Relaxed point defects in Re2Se3S (P-1)

Each is one defect in a periodic cell, named by the atoms that it adds and removes. Nearby atoms may have rearranged, and its site needn't be the most stable one. Unless it was free, the lattice is the bulk crystal's, which may come from another functional.

One interstitial H atom (HRe16S8Se24, atomic moments summing to 0.8 μB), loosely relaxed in r2SCAN+rVV10:
49
Lattice="1.6256 -7.2781 6.7822 -8.1926 -1.3748 6.4585 -8.1411 -4.2172 -6.3589" pbc="T T T"
Se -9.044 -6.1 -1.677
Se -5.678 -6.412 -1.476
Se -12.209 -6.311 -1.535
Se -4.19 -3.276 -1.346
Se -7.446 -9.03 -1.131
S -7.291 -3.421 -1.02
Re -14.114 -6.716 0.079
Re -9.202 -4.441 0.143
Re -10.446 -6.896 0.204
Re -7.561 -6.761 0.176
Re -5.546 -4.661 0.22
Re -12.088 -4.58 0.199
Re -2.664 -4.52 0.188
Re -5.933 -10.266 0.42
S -2.562 -2.254 1.196
S -12.371 -7.906 1.347
S -5.818 -8.003 1.415
Se -5.663 -2.394 1.523
Se -8.925 -8.145 1.739
Se -7.426 -5.011 1.873
Se -13.975 -4.863 1.9
Se -10.586 -5.246 2.036
Se -4.06 -5.319 2.073
Se -7.34 -11.078 2.29
H -4.156 -9.326 2.811
Se -7.457 -1.79 4.606
Se -10.701 -7.558 4.826
Se -4.158 -7.616 4.888
Se -7.329 -7.862 5.03
Se -0.797 -7.935 5.09
Se -5.837 -4.728 5.15
Se -9.112 -10.49 5.392
S -8.946 -4.871 5.484
S -2.411 -4.944 5.553
S -12.205 -10.63 5.728
Re -8.844 -2.606 6.494
Re -12.097 -8.357 6.713
Re -2.68 -8.288 6.741
Re -9.212 -8.211 6.678
Re -7.199 -6.106 6.719
Re -4.324 -5.963 6.709
Re -5.559 -8.428 6.765
Re -0.672 -6.191 6.792
S -7.471 -9.447 7.924
Se -7.317 -3.831 8.044
Se -10.562 -9.592 8.254
Se -9.08 -6.458 8.372
Se -2.556 -6.542 8.443
Se -5.726 -6.768 8.584
